Relaxed point defects in AgNa3Y4S4Se4 (C2/m)

Each is one defect in a periodic cell, named by the atoms that it adds and removes. Nearby atoms may have rearranged, and its site needn't be the most stable one. Unless it was free, the lattice is the bulk crystal's, which may come from another functional.

Y in place of one S atom (Ag4Na12S15Se16Y17, charge +1), loosely relaxed in r2SCAN:
64
Lattice="-4.7742 -8.0954 6.5853 -4.7742 8.0954 6.5853 -9.5008 0 -6.6575" pbc="T T T"
Y -9.471 -0.002 -6.63
Se -10.658 -1.997 -4.978
Se -10.654 1.993 -4.978
Y -11.792 -4.038 -3.262
Na -8.255 2.057 -3.261
Y -11.815 4.038 -3.3
Na -8.275 -2.084 -3.231
Y -11.829 -0.004 -3.247
Y -4.666 0.007 -3.176
Se -12.985 2 -1.652
Se -12.948 -5.974 -1.576
S -9.649 -4.033 -1.616
Se -12.982 -1.998 -1.649
Se -5.882 -2.011 -1.624
S -9.644 0.01 -1.597
S -9.659 4.041 -1.636
Se -12.977 5.97 -1.603
S -2.562 0.002 -1.458
Ag -7.488 4.044 -0.162
Y -10.578 -6.014 -0.021
Y -10.643 -2.013 0.018
Na -7.12 0.023 0.033
Y -10.653 2 0.032
Na -14.21 3.945 0.033
Y -10.611 6.032 -0.023
Na -14.173 -3.947 0.058
Y -3.587 -2.04 0.077
Y -3.576 2.051 0.082
Ag -6.777 -4.016 0.312
S -11.643 -4.049 1.615
S -11.615 -0.003 1.631
S -11.651 4.06 1.601
Se -8.331 -6.086 1.708
Se -15.455 -1.995 1.664
Se -8.312 -2.046 1.685
S -4.493 0.002 1.68
Se -15.473 1.997 1.667
Se -8.324 2.057 1.695
Se -8.375 6.083 1.718
Na -6.035 5.462 3.204
Na -5.987 -5.516 3.278
Y -9.501 -4.041 3.326
Na -13.029 -1.976 3.279
Y -16.65 -0.007 3.296
Y -9.513 -0.001 3.326
Na -5.895 1.946 3.327
Na -13.043 2.001 3.296
Y -9.542 4.029 3.342
Na -5.898 -1.921 3.363
Se -10.649 -6.059 4.964
Se -10.644 -2.057 4.992
S -14.464 -0.005 5.009
S -7.312 0.001 4.99
Se -10.652 2.038 4.996
S -7.317 -4.04 5.055
S -7.341 4.044 5.054
Ag -5.113 -0.011 6.472
Y -8.268 -2.06 6.623
Na -11.898 -0.023 6.604
Y -8.276 2.038 6.606
S -9.303 -0.008 8.065
S -9.244 -4.086 8.258
S -9.254 4.081 8.263
Ag -10.062 -0.03 10.362

Y in place of one S atom (Ag4Na12S15Se16Y17, charge +3), loosely relaxed in r2SCAN:
64
Lattice="-4.7742 -8.0954 6.5853 -4.7742 8.0954 6.5853 -9.5008 0 -6.6575" pbc="T T T"
Y -9.411 -0.002 -6.437
Se -10.677 -1.982 -4.924
Se -10.684 1.975 -4.92
Y -11.846 -4.049 -3.271
Y -11.845 4.037 -3.275
Na -8.304 -2.112 -3.152
Y -11.933 -0.001 -3.192
Na -8.303 2.111 -3.149
S -9.75 -4.058 -1.613
Se -13.042 -2.046 -1.643
Se -5.85 -1.954 -1.649
S -9.714 -0.004 -1.597
Se -13.043 2.039 -1.646
Se -5.851 1.954 -1.649
S -9.756 4.062 -1.616
S -2.444 0.01 -1.412
Y -10.603 -6.028 -0.009
Na -14.216 -4.042 0.033
Y -10.697 -2.008 0.04
Na -7.183 0.001 0.024
Y -10.7 2.007 0.033
Na -14.206 4.028 0.019
Y -10.605 6.028 -0.009
Y -3.61 -2.059 0.079
Y -3.602 2.06 0.083
Ag -6.688 -3.942 0.15
S -11.683 -4.097 1.605
Se -15.453 -2.064 1.63
S -11.644 0.003 1.643
S -4.524 -0.001 1.647
Se -15.447 2.063 1.63
S -11.681 4.095 1.605
Se -8.354 -6.074 1.675
Se -8.333 -2.09 1.656
Se -8.338 2.09 1.656
Se -8.359 6.072 1.673
Na -6.052 -5.48 3.22
Y -16.419 0.002 3.202
Na -6.055 5.473 3.214
Y -9.547 -4.041 3.325
Na -13.025 -2.026 3.295
Na -5.945 -1.927 3.341
Y -9.501 -0.002 3.283
Na -5.943 1.927 3.334
Na -13.022 2.027 3.297
Y -9.544 4.046 3.325
Se -17.831 -1.947 4.917
Se -17.83 1.946 4.922
Se -10.651 -2.039 4.98
S -14.437 -0.002 5.019
S -7.325 0.004 5.002
Se -10.647 2.044 4.979
S -7.352 -4.058 5.053
S -7.352 4.058 5.055
Ag -5.089 -0.011 6.442
Y -8.288 -2.048 6.58
Na -11.872 0.001 6.589
Y -8.283 2.051 6.585
Ag -11.46 -4.156 6.71
S -9.226 0.003 8.137
S -9.262 -4.071 8.25
S -9.255 4.081 8.253
Y -14.129 -0.009 9.937
Ag -10.053 -0.008 10.358

Y in place of one S atom (Ag4Na12S15Se16Y17, charge +5), loosely relaxed in r2SCAN:
64
Lattice="-4.7742 -8.0954 6.5853 -4.7742 8.0954 6.5853 -9.5008 0 -6.6575" pbc="T T T"
Y -11.875 -0.004 -3.144
S -9.629 -4.072 -1.721
Se -12.954 -2.089 -1.72
S -9.619 -0.002 -1.694
Se -12.956 2.08 -1.721
S -9.633 4.066 -1.724
Y -10.585 -1.971 -0.065
Na -7.061 0.001 -0.092
Y -10.585 1.968 -0.064
Y -10.57 -5.774 0.043
Y -10.569 5.774 0.036
Ag -2.207 -0.012 0.624
Se -15.288 -6.073 1.548
S -11.63 -4.003 1.542
Se -8.243 -2.056 1.537
S -11.587 0 1.533
Se -8.244 2.056 1.534
S -11.627 4.005 1.54
Se -15.41 -1.978 1.573
S -4.517 0 1.553
Se -15.41 1.969 1.573
Se -15.277 6.062 1.552
Na -12.911 -2.112 3.071
Na -12.907 2.115 3.072
Y -16.519 -4.052 3.178
Y -9.405 -3.993 3.216
Na -5.87 -2.024 3.242
Y -9.415 0.006 3.176
Na -5.872 2.024 3.242
Y -16.512 4.049 3.176
Y -9.404 3.985 3.217
Na -5.905 -6.024 3.258
Na -13.042 -5.987 3.364
Na -13.039 5.977 3.367
Se -10.637 -6.066 4.776
Se -17.61 -1.96 4.847
Se -17.607 1.958 4.844
Se -10.638 6.07 4.771
S -7.265 -4.033 4.94
Se -10.613 -2.017 4.854
S -7.256 0.001 4.897
Se -10.618 2.022 4.859
S -7.266 4.037 4.943
Ag -4.939 -0.031 6.086
Y -8.51 -5.848 6.475
Na -4.749 -3.999 6.528
Y -8.257 -2.002 6.47
Y -8.256 2 6.467
Na -4.751 3.987 6.52
Y -8.524 5.839 6.48
Y -18.493 -0.002 6.585
Na -11.638 0 6.64
Ag -11.428 -4.003 6.72
Ag -11.43 4.026 6.714
S -16.269 -0.002 7.925
Se -13.04 -2.039 8.113
S -9.314 0.001 8.092
Se -13.037 2.039 8.111
S -9.238 -3.976 8.208
S -9.242 3.966 8.211
Y -7.256 -0.004 9.587
Na -10.675 -2.065 9.845
Y -14.125 0.005 9.797
S -11.952 0.01 11.388

Y in place of one S atom (Ag4Na12S15Se16Y17, charge -1, atomic moments summing to 1.1 μB), loosely relaxed in r2SCAN:
64
Lattice="-4.7742 -8.0954 6.5853 -4.7742 8.0954 6.5853 -9.5008 0 -6.6575" pbc="T T T"
Y -8.704 0.015 -5.661
Se -10.577 -2.043 -4.859
Se -10.578 2.043 -4.866
Y -5.294 -0.003 -3.434
Y -11.886 -4.054 -3.306
Y -11.815 -0.004 -3.278
Y -11.882 4.048 -3.304
S -3.088 0.001 -2.019
S -9.579 0.007 -1.671
Se -13.032 -6.136 -1.586
S -9.707 -4.057 -1.646
Se -12.997 -1.982 -1.64
Se -12.995 1.984 -1.639
S -9.705 4.064 -1.644
Ag -7.534 -4.113 -0.141
Ag -7.551 4.076 -0.126
Na -14.184 -4.012 0.014
Y -10.621 -1.987 -0.015
Na -7.016 0.001 0.045
Y -10.617 1.995 -0.012
Na -14.189 4.021 0.007
Y -10.635 6.041 -0.041
S -11.617 -3.954 1.594
Se -15.445 -2.011 1.647
S -11.587 0.004 1.606
S -4.393 0.005 1.573
Se -15.443 2.01 1.638
S -11.622 3.961 1.596
Se -8.422 -6.104 1.668
Se -8.29 -2.019 1.671
Se -8.292 2.017 1.68
Se -8.415 6.104 1.66
Na -5.842 -2.031 3.244
Na -13.008 1.945 3.241
Y -9.468 -4.035 3.297
Na -13.01 -1.934 3.255
Y -16.568 0.007 3.301
Y -9.492 -0.004 3.316
Na -5.844 2.026 3.257
Y -9.471 4.043 3.296
Na -12.997 -5.696 3.421
Na -13.007 5.706 3.416
S -14.39 0.003 4.941
Se -10.67 -5.962 5.019
S -7.243 -4.047 4.968
Se -17.797 -1.952 4.987
Se -10.611 -2.04 4.988
S -7.306 0.006 4.967
Se -10.612 2.042 4.983
S -7.244 4.049 4.965
Se -10.681 5.963 5.021
Ag -5.133 -0.038 6.434
Y -8.15 -6.134 6.514
Y -15.392 2.066 6.53
Y -8.144 6.14 6.515
Y -8.247 -2.042 6.619
Na -11.878 0.002 6.618
Y -8.255 2.049 6.624
S -9.205 -4.093 8.167
S -9.25 0.002 8.217
S -9.209 4.102 8.164
Na -10.688 -2.179 9.697
Na -10.693 2.149 9.723
Ag -10.428 -0.08 12.028

Y in place of one S atom (Ag4Na12S15Se16Y17, charge -3), loosely relaxed in r2SCAN:
64
Lattice="-4.7742 -8.0954 6.5853 -4.7742 8.0954 6.5853 -9.5008 0 -6.6575" pbc="T T T"
Y -8.717 0.045 -5.662
Y -5.368 0 -3.481
Y -11.86 -4.037 -3.306
Y -11.768 -0.008 -3.342
Y -11.878 4.043 -3.302
S -3.133 -0.047 -2.112
S -9.568 0.003 -1.652
Se -13.057 -6.1 -1.584
S -9.702 -4.069 -1.647
Se -12.984 -1.955 -1.647
Se -12.995 1.955 -1.647
S -9.707 4.066 -1.643
Se -13.045 6.123 -1.592
Ag -7.536 -4.082 -0.161
Ag -7.567 4.09 -0.13
Y -10.644 -6.015 -0.035
Na -14.151 -3.976 0.022
Y -10.619 -2.003 -0.028
Na -7 0.002 0.048
Y -10.605 2.009 -0.03
Na -14.144 3.982 0.025
Y -10.673 6.036 -0.015
S -11.608 -3.904 1.626
Se -15.462 -1.987 1.647
S -11.593 0.007 1.594
S -4.384 0.01 1.574
Se -15.452 1.988 1.642
S -11.624 3.896 1.616
Se -8.422 -6.079 1.663
Se -15.32 -5.989 1.741
Se -8.27 -2.013 1.675
Se -8.284 2.013 1.682
Se -15.315 5.996 1.739
Se -8.413 6.074 1.651
Na -5.924 5.931 3.132
Na -5.814 -2.048 3.235
Na -13.03 -1.916 3.247
Na -13.027 1.915 3.244
Na -5.824 2.04 3.237
Y -9.472 -4.033 3.31
Y -16.602 0.012 3.349
Y -9.499 -0.008 3.311
Y -9.491 4.046 3.311
Na -12.972 -5.684 3.41
Na -12.984 5.693 3.385
Se -10.658 -5.954 5.027
S -7.223 -4.03 4.973
Se -10.623 -2.025 4.993
S -14.397 0.001 4.958
S -7.316 -0.004 4.972
Se -10.624 2.022 4.987
S -7.23 4.024 4.963
Se -10.683 5.954 5.035
Ag -5.128 0.014 6.398
Y -8.091 -6.194 6.475
Y -8.097 6.163 6.509
Y -8.26 -2.048 6.631
Na -11.906 0.001 6.639
Y -8.261 2.05 6.629
S -9.191 -4.107 8.161
S -9.27 0.005 8.224
S -9.199 4.097 8.165
Na -10.7 2.133 9.741
Ag -10.509 -0.074 12.08

Y in place of one S atom (Ag4Na12S15Se16Y17, charge +2, atomic moments summing to 0.6 μB), loosely relaxed in r2SCAN:
64
Lattice="-4.7742 -8.0954 6.5853 -4.7742 8.0954 6.5853 -9.5008 0 -6.6575" pbc="T T T"
Y -9.441 -0.005 -6.514
Se -10.674 -1.988 -4.946
Se -10.68 1.987 -4.947
Y -11.817 -4.036 -3.269
Y -11.821 4.041 -3.276
Na -8.301 -2.085 -3.183
Y -11.888 -0.007 -3.219
Y -4.617 -0.004 -3.232
Na -8.298 2.089 -3.183
Se -5.867 1.971 -1.651
Se -13.007 -6.065 -1.642
S -9.703 -4.048 -1.612
Se -13.024 -2.027 -1.646
Se -5.866 -1.976 -1.647
S -9.691 0.003 -1.593
Se -13.023 2.027 -1.649
S -9.717 4.046 -1.617
Se -13.019 6.069 -1.647
S -2.503 0.001 -1.448
Y -10.612 -6.022 -0.016
Na -14.208 -4.009 0.028
Y -10.683 -2.016 0.028
Na -7.175 0 0.023
Y -10.682 2.015 0.035
Na -14.208 4.008 0.03
Y -10.616 6.023 -0.022
Y -3.595 -2.044 0.08
Y -3.598 2.045 0.076
S -11.68 -4.078 1.61
Se -15.456 -2.037 1.638
S -11.635 -0.002 1.638
Se -15.458 2.033 1.641
S -11.679 4.085 1.608
Se -8.356 -6.074 1.677
Se -8.333 -2.077 1.669
S -4.522 0.002 1.662
Se -8.331 2.08 1.665
Se -8.36 6.063 1.684
Na -6.053 -5.493 3.24
Y -16.508 -0.007 3.234
Na -6.053 5.496 3.238
Y -9.543 -4.05 3.32
Na -13.038 -2.021 3.299
Na -5.933 -1.924 3.341
Y -9.502 0.008 3.287
Na -5.935 1.923 3.342
Na -13.035 2.019 3.301
Y -9.55 4.032 3.325
Se -10.648 -2.034 4.975
S -14.449 0 5.008
S -7.327 -0.002 5.009
Se -10.65 2.034 4.984
S -7.356 -4.048 5.06
S -7.356 4.05 5.056
Ag -5.078 -0.011 6.446
Y -8.29 -2.052 6.606
Na -11.908 -0.004 6.581
Y -8.289 2.051 6.6
Ag -11.478 -4.135 6.708
Ag -11.481 4.132 6.742
S -9.269 0.001 8.126
S -9.275 -4.081 8.258
S -9.265 4.082 8.258
Ag -10.04 0.002 10.384

Y in place of one S atom (Ag4Na12S15Se16Y17, charge +4, atomic moments summing to 0.4 μB), loosely relaxed in r2SCAN:
64
Lattice="-4.7742 -8.0954 6.5853 -4.7742 8.0954 6.5853 -9.5008 0 -6.6575" pbc="T T T"
Y -9.541 -0.003 -6.502
Se -10.674 -1.981 -4.916
Se -10.682 1.978 -4.916
Y -11.865 -4.041 -3.281
Y -11.867 4.036 -3.283
Y -11.943 -0.001 -3.185
Na -8.306 -2.149 -3.105
Na -8.313 2.146 -3.108
Se -5.827 -1.921 -1.667
Se -5.834 1.921 -1.669
S -9.737 -4.031 -1.634
Se -13.046 -2.046 -1.641
S -9.711 -0.002 -1.598
Se -13.046 2.042 -1.643
S -9.742 4.031 -1.637
S -2.398 0.003 -1.362
Y -10.554 -5.949 -0.063
Y -10.559 5.948 -0.066
Na -14.215 -4.032 0.024
Y -10.708 -1.989 0.046
Na -7.181 0 0.029
Y -10.71 1.988 0.044
Na -14.209 4.025 0.018
Y -3.625 -2.082 0.109
Y -3.625 2.081 0.109
S -11.683 -4.119 1.594
Se -15.457 -2.071 1.64
Se -8.338 -2.098 1.649
S -4.523 -0.001 1.646
Se -15.453 2.068 1.639
Se -8.338 2.1 1.647
S -11.683 4.118 1.594
Se -8.361 -6.09 1.675
S -11.649 0.001 1.654
Se -8.369 6.09 1.674
Na -6.054 -5.466 3.215
Y -16.428 0.001 3.202
Na -6.066 5.46 3.205
Y -9.545 -4.046 3.325
Na -13.02 -2.025 3.286
Na -5.955 -1.927 3.347
Y -9.494 0.002 3.287
Na -5.954 1.925 3.344
Na -13.018 2.025 3.288
Y -9.545 4.045 3.326
Se -17.825 -1.939 4.941
Se -17.822 1.936 4.946
Se -10.653 -2.047 4.98
S -7.325 0.001 5.002
Se -10.653 2.052 4.983
S -7.359 -4.073 5.06
S -14.461 -0.002 5.059
S -7.358 4.072 5.06
Ag -5.107 -0.013 6.463
Y -8.278 -2.05 6.572
Na -11.87 0 6.587
Y -8.276 2.051 6.572
Ag -11.443 -4.174 6.683
Ag -11.449 4.181 6.706
S -9.218 0.004 8.123
S -9.269 -4.065 8.257
S -9.264 4.068 8.258
Y -13.977 -0.002 10.01
Ag -10.088 -0.01 10.304

Y in place of one S atom (Ag4Na12S15Se16Y17, charge -2, atomic moments summing to 0.5 μB), loosely relaxed in r2SCAN:
64
Lattice="-4.7742 -8.0954 6.5853 -4.7742 8.0954 6.5853 -9.5008 0 -6.6575" pbc="T T T"
Y -8.712 0.012 -5.647
Se -10.557 -2.076 -4.853
Y -5.313 0 -3.45
Y -11.877 -4.054 -3.305
Y -11.79 -0.007 -3.309
Y -11.879 4.043 -3.314
S -3.1 -0.024 -2.058
S -9.559 0.003 -1.681
Se -13.056 -6.122 -1.573
S -9.712 -4.077 -1.644
Se -12.99 -1.964 -1.644
Se -12.991 1.966 -1.642
S -9.708 4.065 -1.639
Se -13.046 6.135 -1.588
Ag -7.531 -4.094 -0.154
Ag -7.555 4.086 -0.132
Y -10.651 -6.035 -0.037
Na -14.162 -3.981 0.022
Y -10.614 -1.994 -0.026
Na -7.012 0 0.045
Y -10.604 1.99 -0.023
Na -14.172 3.987 0.012
Y -10.657 6.046 -0.041
S -11.617 -3.923 1.608
S -11.583 0.008 1.598
S -4.387 0.006 1.573
Se -15.449 1.987 1.638
S -11.619 3.945 1.597
Se -8.43 -6.092 1.665
Se -15.321 -6.019 1.732
Se -15.461 -1.991 1.653
Se -8.277 -2.024 1.671
Se -8.286 2.014 1.681
Se -8.418 6.096 1.652
Na -5.828 -2.039 3.246
Na -13.021 -1.92 3.248
Na -13.023 1.923 3.246
Na -5.829 2.038 3.247
Y -9.475 -4.035 3.307
Y -16.598 0.011 3.329
Y -9.49 -0.011 3.309
Y -9.472 4.042 3.297
Na -12.978 -5.677 3.412
Na -12.997 5.676 3.407
S -14.391 0.002 4.94
Se -10.662 -5.957 5.032
S -7.236 -4.038 4.968
Se -10.62 -2.031 4.994
S -7.32 0.005 4.969
Se -10.616 2.033 4.978
S -7.234 4.039 4.959
Se -10.68 5.957 5.025
Ag -5.12 -0.013 6.401
Y -8.117 -6.155 6.505
Y -8.113 6.15 6.514
Y -8.25 -2.043 6.628
Na -11.9 0.007 6.627
Y -8.262 2.05 6.632
S -9.204 -4.099 8.16
S -9.268 0.008 8.22
S -9.211 4.103 8.167
Na -10.692 -2.163 9.706
Na -10.701 2.145 9.729
Ag -10.467 -0.065 12.071

Y in place of one Se atom (Ag4Na12S16Se15Y17, charge +1), loosely relaxed in r2SCAN:
64
Lattice="-4.7742 -8.0954 6.5853 -4.7742 8.0954 6.5853 -9.5008 0 -6.6575" pbc="T T T"
Ag -9.253 0.057 -6.384
Na -8.312 -1.937 -3.433
S -9.72 -3.993 -1.767
S -9.702 0.02 -1.752
S -9.766 4.035 -1.765
Se -13.038 -1.959 -1.75
S -2.633 0.027 -1.704
Ag -7.47 -4.008 -0.244
Y -10.644 2.055 -0.169
Ag -7.522 4.036 -0.237
Y -10.623 -2.014 -0.148
Na -7.088 0.007 -0.105
S -11.652 -4.034 1.437
S -11.648 0.036 1.384
S -11.649 4.074 1.432
S -4.549 0.028 1.533
Se -8.345 2.028 1.536
Se -8.342 -1.996 1.56
Se -1.231 -1.976 1.58
Ag -13.744 -0.004 2.66
Na -13.091 -6.14 3.154
Y -9.481 -4.049 3.182
Na -12.974 -2.578 3.249
Na -5.932 -2.055 3.155
Y -9.485 0.03 3.204
Y -2.372 0.045 3.203
Na -5.895 2.066 3.184
Na -12.973 2.583 3.229
Y -9.448 4.081 3.172
Se -10.702 -6.002 4.841
Se -10.653 -2.009 4.808
Se -10.651 2.07 4.803
Se -10.68 6.045 4.826
S -7.345 -4.027 4.898
S -7.328 4.076 4.891
S -14.45 0.028 4.992
S -7.199 0.04 4.971
Na -4.799 -4.107 6.44
Na -4.733 4.114 6.434
Y -8.358 -6.048 6.494
Y -15.495 -2.007 6.468
Y -8.389 -2.036 6.519
Na -11.859 0.034 6.471
Y -4.797 0.062 6.47
Y -15.484 2.057 6.472
Y -8.386 2.092 6.519
Y -8.339 6.097 6.494
S -9.362 -4.041 8.139
Se -6.015 -2.097 8.081
Se -13.132 -1.994 8.103
S -16.477 0.021 8.081
S -9.305 0.032 8.094
Se -13.129 2.047 8.115
Se -5.996 2.152 8.083
S -9.339 4.084 8.129
Se -6.02 -6.049 8.184
Y -7.228 -3.998 9.758
Na -10.728 -1.952 9.787
Y -14.303 0.033 9.79
Y -7.128 0.031 9.796
Na -10.73 2.014 9.795
Y -7.208 4.074 9.786
Se -8.3 -1.976 11.432
Se -8.301 2.009 11.438

Y in place of one Se atom (Ag4Na12S16Se15Y17, charge +3), loosely relaxed in r2SCAN:
64
Lattice="-4.7742 -8.0954 6.5853 -4.7742 8.0954 6.5853 -9.5008 0 -6.6575" pbc="T T T"
Na -8.281 -1.923 -3.426
S -9.751 -3.999 -1.755
S -9.771 4.035 -1.756
S -9.705 0.02 -1.733
S -2.598 0.032 -1.715
Ag -7.527 -3.954 -0.246
Y -10.617 -2.029 -0.155
Y -10.642 2.061 -0.174
Ag -7.56 3.977 -0.241
Y -10.722 -6.033 -0.091
Na -7.04 0.032 -0.1
Ag -13.968 -8.017 0.142
S -11.776 0.03 1.335
S -11.647 -4.022 1.446
S -11.662 4.051 1.436
Se -8.365 -1.956 1.547
S -4.506 0.035 1.535
Se -8.384 2.004 1.539
Ag -13.746 0.015 2.695
Na -5.933 -2.067 3.076
Na -5.914 2.105 3.11
Na -13.052 -6.145 3.172
Na -5.979 -6.036 3.213
Y -9.456 -4.03 3.19
Y -9.525 0.023 3.202
Y -2.301 0.049 3.15
Y -9.453 4.083 3.181
Na -12.945 -2.594 3.292
Na -12.944 2.621 3.282
Se -10.674 -5.987 4.843
Se -10.65 -1.995 4.823
Se -3.535 -1.945 4.845
Se -10.653 2.052 4.817
Se -10.668 6.039 4.841
S -7.321 -3.991 4.912
S -14.554 0.01 4.935
S -7.201 0.042 4.948
S -7.316 4.036 4.901
Y -4.86 0.044 6.313
Y -8.324 -6.051 6.476
Na -4.773 -4.043 6.488
Y -15.504 -2.027 6.502
Y -8.409 -2.049 6.5
Na -11.914 0.027 6.478
Y -8.407 2.098 6.503
Na -4.754 4.031 6.467
Y -8.31 6.104 6.465
S -9.26 -4.018 8.15
Se -13.134 -2.014 8.099
S -16.458 0.02 8.08
S -9.345 0.023 8.082
Se -5.941 1.983 8.147
Se -13.133 2.062 8.107
S -9.257 4.074 8.129
Se -5.974 -6.019 8.166
Se -5.949 -1.932 8.153
Se -5.973 6.093 8.158
Y -7.18 -4.034 9.801
Na -10.761 -1.993 9.799
Y -14.286 0.021 9.801
Y -7.164 4.078 9.785
Y -7.355 0.015 9.892
Se -8.324 2.075 11.447
Se -8.338 -2.056 11.456

Y in place of one Se atom (Ag4Na12S16Se15Y17, charge +5), loosely relaxed in r2SCAN:
64
Lattice="-4.7742 -8.0954 6.5853 -4.7742 8.0954 6.5853 -9.5008 0 -6.6575" pbc="T T T"
Y -11.559 0.01 -3.361
S -9.78 -4.013 -1.799
S -9.785 4.003 -1.797
S -9.608 -0.009 -1.702
S -2.661 -0.006 -1.645
Ag -7.548 -4.044 -0.264
Na -7.256 -0.002 -0.312
Ag -7.537 4.003 -0.275
Y -10.671 2.076 -0.162
Y -10.651 -2.097 -0.149
S -11.802 -0.003 1.286
S -11.698 -4.055 1.41
S -11.707 4.036 1.401
Se -8.368 -1.978 1.491
Se -8.378 1.969 1.493
Ag -13.784 -0.007 2.616
Na -13.039 -6.104 3.101
Y -9.52 -4.045 3.103
Na -6.019 -2.284 3.098
Na -5.983 2.267 3.123
Y -9.522 4.045 3.096
Na -13.042 6.092 3.09
Y -9.572 -0.012 3.156
Na -12.984 -2.588 3.266
Na -12.986 2.579 3.26
Se -3.563 -1.928 4.746
S -7.301 -3.949 4.8
Se -10.668 -2.029 4.783
S -3.487 1.887 4.758
Se -10.674 2.02 4.773
S -7.299 3.929 4.8
Se -10.662 -6.001 4.857
S -14.576 -0.013 4.866
S -7.222 0.008 4.885
Se -10.664 5.982 4.861
Y -4.875 0.045 6.242
Y -8.208 -5.868 6.254
Y -8.211 5.855 6.253
Y -15.516 -2.034 6.447
Na -11.955 -0.007 6.414
Y -15.518 2.019 6.439
Na -4.732 -4.054 6.517
Y -8.437 -2.03 6.475
Ag -18.639 -0.006 6.501
Y -8.458 2.017 6.476
Na -4.746 4.018 6.47
S -9.275 -4.091 8.04
S -16.48 -0.007 8.049
S -9.388 -0.01 8.044
S -9.279 4.074 8.027
Se -6.051 -6.13 8.098
Se -13.165 -2.04 8.064
Se -5.984 -1.947 8.1
Se -5.98 1.948 8.09
Se -13.166 2.018 8.074
Se -6.055 6.129 8.095
Na -10.765 -2.001 9.697
Na -10.754 1.993 9.702
Y -7.184 4.054 9.721
Y -7.2 -4.1 9.751
Y -14.319 -0.018 9.78
Y -7.372 -0.014 9.859
Se -8.372 -2.096 11.408
Se -8.362 2.068 11.403

Y in place of one Se atom (Ag4Na12S16Se15Y17, charge -1), loosely relaxed in r2SCAN:
64
Lattice="-4.7742 -8.0954 6.5853 -4.7742 8.0954 6.5853 -9.5008 0 -6.6575" pbc="T T T"
Na -8.322 -1.94 -3.438
Na -8.324 1.954 -3.433
S -9.673 0.009 -1.755
S -9.727 -3.991 -1.735
S -2.628 0.041 -1.702
S -9.781 4.028 -1.749
Ag -7.455 -4.03 -0.267
Y -10.681 -1.987 -0.159
Y -10.719 2.014 -0.194
Ag -7.568 4.044 -0.23
Na -7.092 0.01 -0.103
Ag -14.006 -8.035 0.14
S -11.621 0.036 1.435
S -11.672 4.084 1.448
S -11.677 -4.053 1.459
Se -8.354 -2.016 1.53
S -4.582 0.028 1.544
Se -8.371 2.035 1.52
Se -1.257 -1.937 1.601
Se -1.274 1.997 1.625
Ag -13.71 -0.002 2.679
Na -5.944 -2.063 3.144
Y -9.482 -4.026 3.193
Y -9.449 0.022 3.197
Na -5.891 2.1 3.151
Y -9.444 4.085 3.166
Na -12.988 -2.582 3.269
Y -2.437 0.029 3.3
Na -12.984 2.598 3.257
Se -10.691 -6.003 4.838
Se -10.639 -2.008 4.825
Se -10.63 2.081 4.814
Se -10.674 6.048 4.829
S -7.326 -4.045 4.888
Se -3.597 -2.035 4.919
S -7.177 0.051 4.907
S -7.305 4.088 4.874
S -14.441 0.025 5.007
Na -4.802 -4.166 6.445
Na -4.739 4.144 6.427
Y -8.354 -6.046 6.516
Y -15.521 -1.999 6.462
Y -8.323 -2.001 6.511
Na -11.85 0.038 6.469
Y -4.801 0.065 6.478
Y -15.508 2.053 6.459
Y -8.322 2.069 6.52
Y -8.325 6.105 6.502
S -9.354 -4.019 8.113
Se -5.979 -2.127 8.09
Se -13.142 -1.986 8.103
S -16.468 0.023 8.101
S -9.319 0.033 8.084
Se -13.141 2.047 8.125
Se -5.955 2.19 8.085
S -9.327 4.087 8.106
Y -7.203 -3.971 9.738
Y -7.103 0.039 9.712
Na -10.721 -1.953 9.787
Y -14.301 0.022 9.805
Na -10.712 2.023 9.79
Y -7.198 4.078 9.796
Se -8.299 -1.936 11.421
Se -8.3 1.963 11.435

Y in place of one Se atom (Ag4Na12S16Se15Y17, charge +2, atomic moments summing to 0.6 μB), loosely relaxed in r2SCAN:
64
Lattice="-4.7742 -8.0954 6.5853 -4.7742 8.0954 6.5853 -9.5008 0 -6.6575" pbc="T T T"
Ag -9.25 0.053 -6.363
Na -8.292 -1.931 -3.422
Na -8.303 1.949 -3.427
S -9.734 -3.998 -1.757
Se -13.038 -1.961 -1.772
S -9.772 4.03 -1.755
S -9.709 0.022 -1.741
S -2.616 0.027 -1.714
Ag -7.474 -3.982 -0.234
Y -10.66 2.056 -0.171
Ag -7.522 4.016 -0.234
Y -10.71 -6.029 -0.098
Y -10.624 -2.021 -0.149
Na -7.071 0.027 -0.123
S -11.647 -4.028 1.442
S -11.733 0.03 1.367
S -11.659 4.066 1.435
S -4.535 0.035 1.525
Se -8.369 2.014 1.53
Se -8.351 -1.97 1.552
Ag -13.756 -0.002 2.665
Na -5.925 -2.042 3.121
Na -5.907 2.091 3.136
Y -9.461 -4.043 3.174
Y -9.5 0.033 3.209
Y -2.355 0.048 3.182
Y -9.455 4.073 3.172
Na -12.958 -2.596 3.282
Na -12.962 2.605 3.259
Se -10.687 -5.988 4.838
Se -10.638 -2.01 4.815
Se -10.651 2.059 4.818
Se -10.671 6.04 4.834
S -7.326 -4.005 4.9
S -14.507 0.017 4.934
S -7.324 4.06 4.894
S -7.202 0.045 4.957
Y -4.797 0.073 6.372
Y -8.338 -6.05 6.484
Na -4.801 -4.075 6.454
Y -15.497 -2.027 6.481
Y -8.375 -2.035 6.512
Na -11.872 0.007 6.486
Y -8.39 2.096 6.513
Na -4.748 4.077 6.455
Y -8.321 6.103 6.491
S -9.314 -4.028 8.133
Se -13.135 -2.006 8.101
Se -5.967 -1.999 8.129
S -16.46 0.018 8.065
S -9.328 0.029 8.086
Se -13.126 2.048 8.1
Se -5.961 2.054 8.127
S -9.305 4.075 8.124
Se -5.999 -6.035 8.174
Se -5.985 6.107 8.165
Y -7.201 -4.005 9.767
Na -10.749 -1.986 9.8
Y -14.293 0.032 9.791
Y -7.268 0.021 9.847
Na -10.743 2.039 9.795
Y -7.192 4.084 9.785
Se -8.322 -2.017 11.45
Se -8.314 2.04 11.453
